Crystal record: KLiMgS2 (I-4m2)

KLiMgS2 was derived from CsLiMgS2 (I-4m2; itself a constructed crystal) by replacing Cs by K.

How was it computed?
We optimised the atoms and lattice with plane-wave r2SCAN in VASP, keeping the symmetry. We then ran the hybrid HSE06 (VASP) on the result. For comparison we relaxed it with PBEsol (Quantum ESPRESSO).

Computing times, on virtual CPUs of a shared Intel Xeon server
Method | k-points | One run
r2SCAN (VASP) | 6×6×6 | not given
PBEsol (Quantum ESPRESSO) | 6×6×6 | 1.7 min on 1 CPU
LAK (VASP) | 6×6×6 | not given
TM (VASP) | 6×6×6 | not given
CAM-B3LYP (VASP) | 3×3×3 | not given
HSE06 (VASP) | 3×3×3 | not given
One run is the wall time to compute the 5-atom cell from scratch, at fixed geometry with those k-points, plus any analysis of its bands, orbitals and charges, which differs between methods.

The formation energy's elemental references include the S8 molecule.

What does the calculation predict?
Band gap (eV): r2SCAN gives 3.83, HSE06 gives 4.20, PBEsol gives 3.07
Formation energy (eV/atom): r2SCAN gives −1.573, PBEsol gives −1.369
Volume per atom (Å³): r2SCAN gives 22.14, PBEsol gives 21.67
Mean static permittivity: PBEsol gives 11.1
Bulk modulus (GPa): PBEsol gives 28
Harmonic-mean electron mass (m_e): r2SCAN gives 0.319, PBEsol gives 0.295

In r2SCAN the gap is indirect; the valence edge is mainly S p; the conduction edge is mainly S s and Mg s. CAM-B3LYP typically makes a semiconductor's gap 2.5 eV too wide. The hybrid CAM-B3LYP in the program VASP disagrees on the band gap, giving 7.18 eV.

What is known of its stability?
At 0 K, PBEsol finds no imaginary vibration at the zone centre.

Where are the atoms?
The crystal is tetragonal (I-4m2). Its primitive cell in extended XYZ format, in Å:
5
Lattice="-4.0815 0 0 0 4.0815 0 2.0408 -2.0408 -6.6449" pbc="T T T"
Li 0 2.041 -3.322
Mg -2.041 0 -3.322
S -2.041 2.041 -1.983
S 0 0 -4.662
K 0 0 0